Relaxed surfaces of Lu2Hf3N6 (C2/m)

Miller indices refer to the conventional cell with roughly a = 5.7 Å, b = 9.8 Å, c = 5.5 Å, beta = 109.9°. A slab's termination, or an adsorbate's site, needn't be the most stable one. Unless it was free, the lattice is the bulk crystal's, which may come from another functional.

A (131) slab (15 Hf, 10 Lu and 30 N atoms), relaxed in r2SCAN:
55
Lattice="7.2935 0 0 2.9994 8.7172 0 0 0 24.7796" pbc="T T F"
N 6.09 7.535 7.57
Lu 3.898 1.134 7.762
Lu 8.311 6.803 7.798
N 6.136 0.326 7.889
N 1.647 1.597 7.89
Hf 6.976 2.596 7.862
N 4.913 3.226 7.891
N 7.386 4.716 7.898
Hf 5.375 5.41 7.901
N 3.379 6.293 7.961
Hf 4.098 8.292 7.959
N 6.855 2.505 9.899
N 5.336 5.29 10.017
Hf 6.068 0.31 10.055
N 4.07 1.218 10.077
Lu 1.764 1.814 10.124
Hf 4.701 3.242 10.062
Lu 7.642 4.715 10.119
Hf 3.277 6.111 10.052
N 8.532 6.86 10.093
N 3.857 8.351 10.062
N 2.558 3.998 10.303
N 3.268 6.15 12.245
N 6.071 0.198 12.281
N 4.579 3.295 12.338
Hf 4.019 1.07 12.354
N 1.993 1.78 12.442
Hf 2.553 4.005 12.425
Lu 5.485 5.455 12.422
Hf 8.432 6.896 12.39
Lu 4.086 8.337 12.358
N 7.794 4.877 12.498
N 6.303 7.642 12.535
N 4.014 1.077 14.477
Lu 6.223 0.36 14.661
Hf 1.87 1.833 14.718
Lu 4.808 3.261 14.656
N 2.502 3.857 14.703
Hf 7.797 4.765 14.724
N 5.714 5.441 14.717
N 8.332 6.932 14.686
Hf 6.294 7.681 14.728
N 4.235 8.503 14.762
N 7.01 2.57 14.88
Hf 5.473 5.5 16.821
N 6.192 7.499 16.818
N 6.479 0.359 16.881
N 1.659 1.849 16.889
Hf 6.89 2.479 16.918
N 4.925 3.478 16.89
N 7.729 4.749 16.89
Hf 4.196 8.382 16.878
Lu 2.674 3.941 17.018
Lu 8.554 6.989 16.982
N 3.481 6.257 17.21

A (10-1) slab (15 Hf, 10 Lu and 30 N atoms), relaxed in r2SCAN:
55
Lattice="6.552 0 0 0 9.6791 0 0 0 24.8241" pbc="T T F"
N 4.833 0 7.568
Lu 6.535 1.7 7.784
Hf 3.326 4.84 7.842
Lu 6.535 7.979 7.784
N 1.676 0 7.934
N 1.847 3.12 7.92
N 4.741 3.112 7.902
N 1.847 6.559 7.92
N 4.741 6.567 7.902
Hf 3.348 1.573 7.979
Hf 3.348 8.107 7.979
N 3.244 4.84 9.874
Hf 1.659 3.27 10.047
Hf 1.659 6.409 10.047
Hf 1.58 0 10.079
N 0.166 1.708 10.09
N 3.17 1.679 10.084
Lu 4.961 3.221 10.129
Lu 4.961 6.458 10.129
N 0.166 7.971 10.09
N 3.17 8 10.084
N 0.123 4.84 10.296
N 1.601 0 12.2
Hf 0.064 1.584 12.412
Lu 3.34 1.628 12.412
N 1.557 3.117 12.383
N 5.123 3.117 12.441
Hf 0.064 4.84 12.412
N 1.557 6.562 12.383
N 5.123 6.562 12.441
Hf 0.064 8.096 12.412
Lu 3.34 8.051 12.412
N 5.079 0 12.624
N 0.005 4.84 14.528
Hf 5.1 0 14.745
N 3.51 1.679 14.74
N 6.514 1.708 14.734
Lu 1.719 3.221 14.695
Lu 1.719 6.458 14.695
N 3.51 8 14.74
N 6.514 7.971 14.734
Hf 5.021 3.27 14.777
Hf 5.021 6.409 14.777
N 3.437 4.84 14.951
Hf 3.332 1.573 16.845
Hf 3.332 8.107 16.845
N 5.005 0 16.89
N 1.939 3.112 16.922
N 4.833 3.12 16.904
N 1.939 6.567 16.922
N 4.833 6.559 16.904
Lu 0.145 1.7 17.04
Hf 3.355 4.84 16.982
Lu 0.145 7.979 17.04
N 1.847 0 17.256
